Relaxed surfaces of Nb12SnGe3 (Fm-3)

Miller indices refer to the conventional cell with roughly a = 10.4 Å. A slab's termination, or an adsorbate's site, needn't be the most stable one. Unless it was free, the lattice is the bulk crystal's, which may come from another functional.

A (311) slab (24 Ge, 96 Nb and 8 Sn atoms), relaxed in r2SCAN:
128
Lattice="12.7077 0 0 4.2359 14.0489 0 0 0 27.2937" pbc="T T F"
Ge 4.292 6.245 7.613
Nb 1.77 5.333 7.902
Nb 4.529 12.338 8.036
Nb 4.088 3.59 8.059
Nb 11.156 5.434 8.106
Nb 13.245 12.517 8.105
Nb 6.042 10.166 8.193
Ge 10.736 0.731 8.33
Ge 12.909 7.698 8.314
Nb 9.309 3.12 8.587
Nb 11.444 10.174 8.554
Sn 6.375 1.808 8.719
Nb 12.163 3.214 8.669
Nb 6.309 4.756 8.683
Sn 8.604 8.798 8.739
Nb 14.271 10.243 8.675
Nb 8.345 11.718 8.74
Nb 5.939 7.589 9.251
Nb 2.778 7.86 9.284
Nb 3.741 0.614 9.362
Nb 0.579 0.875 9.445
Nb 10.511 12.908 9.438
Nb 8.477 5.863 9.514
Ge 2.13 3.232 9.867
Ge 4.146 10.3 9.958
Nb 15.369 12.613 9.994
Nb 8.479 0.258 10.111
Nb 13.255 5.563 10.103
Nb 10.674 7.291 10.105
Nb 3.717 5.583 10.196
Nb 5.839 12.589 10.245
Ge 10.632 4.464 10.642
Ge 12.728 11.522 10.615
Nb 7.995 3.326 10.836
Nb 10.124 10.379 10.811
Nb 10.574 1.677 10.915
Nb 4.794 3.32 10.889
Nb 12.713 8.716 10.88
Nb 6.954 10.331 10.874
Ge 6.34 5.698 11.366
Ge 8.492 12.735 11.375
Nb 2.73 1.116 11.666
Nb 5.782 1.078 11.67
Nb 12.732 2.927 11.691
Nb 4.852 8.14 11.659
Nb 7.914 8.101 11.693
Nb 14.825 9.979 11.692
Sn 12.709 0.025 12.141
Sn 2.155 7.072 12.099
Nb 9.036 5.92 12.419
Nb 11.148 12.938 12.407
Nb 2.134 4.134 12.542
Nb 12.204 5.942 12.5
Nb 14.287 12.94 12.483
Nb 4.234 11.156 12.58
Ge 8.497 1.264 12.835
Ge 10.611 8.298 12.839
Nb 6.826 3.592 13.243
Nb 10.064 3.648 13.24
Nb 8.942 10.597 13.22
Nb 12.187 10.668 13.214
Nb 4.28 5.383 13.282
Nb 6.396 12.401 13.291
Ge 4.243 2.555 13.638
Ge 6.346 9.578 13.655
Nb 6.31 6.751 14.012
Nb 8.43 13.781 14.003
Nb 1.648 1.536 14.074
Nb 11.111 1.465 14.079
Nb 3.763 8.542 14.051
Nb 13.234 8.486 14.054
Ge 12.686 3.835 14.455
Ge 14.8 10.87 14.459
Nb 6.356 0.977 14.714
Nb 11.094 6.191 14.794
Nb 8.456 7.999 14.752
Nb 13.246 13.242 14.811
Nb 14.261 6.213 14.875
Nb 16.385 13.244 14.887
Sn 8.435 5.061 15.195
Sn 10.588 12.109 15.152
Nb 8.472 2.154 15.602
Nb 2.676 4.032 15.601
Nb 5.738 3.993 15.635
Nb 10.566 9.206 15.602
Nb 7.86 11.018 15.627
Nb 4.808 11.055 15.624
Ge 4.249 6.436 15.927
Ge 6.334 13.447 15.919
Nb 3.636 1.802 16.42
Nb 10.585 3.417 16.414
Nb 5.795 8.814 16.405
Nb 12.724 10.457 16.379
Nb 13.174 1.754 16.483
Nb 15.302 8.807 16.458
Ge 10.57 0.611 16.679
Ge 12.666 7.669 16.652
Nb 8.987 13.593 17.049
Nb 6.873 6.551 17.098
Nb 12.623 4.842 17.188
Nb 10.042 6.57 17.191
Nb 14.819 11.876 17.182
Ge 6.443 1.833 17.336
Nb 12.165 13.569 17.3
Ge 8.46 8.901 17.426
Nb 2.113 6.27 17.78
Nb 10.01 11.258 17.849
Nb 6.849 11.519 17.932
Nb 4.314 13.274 17.856
Nb 7.812 4.273 18.01
Nb 4.651 4.545 18.042
Nb 2.245 0.415 18.554
Nb 9.026 1.89 18.619
Sn 1.986 3.335 18.555
Nb 4.281 7.377 18.611
Nb 11.134 8.919 18.625
Sn 4.215 10.325 18.575
Nb 11.854 1.959 18.74
Nb 13.988 9.013 18.706
Ge 10.389 4.435 18.98
Ge 12.561 11.402 18.964
Nb 4.548 1.967 19.101
Nb 12.141 6.699 19.188
Nb 6.502 8.543 19.235
Nb 14.288 13.665 19.189
Nb 10.297 13.844 19.257
Nb 8.82 6.8 19.391
Ge 6.298 5.889 19.68
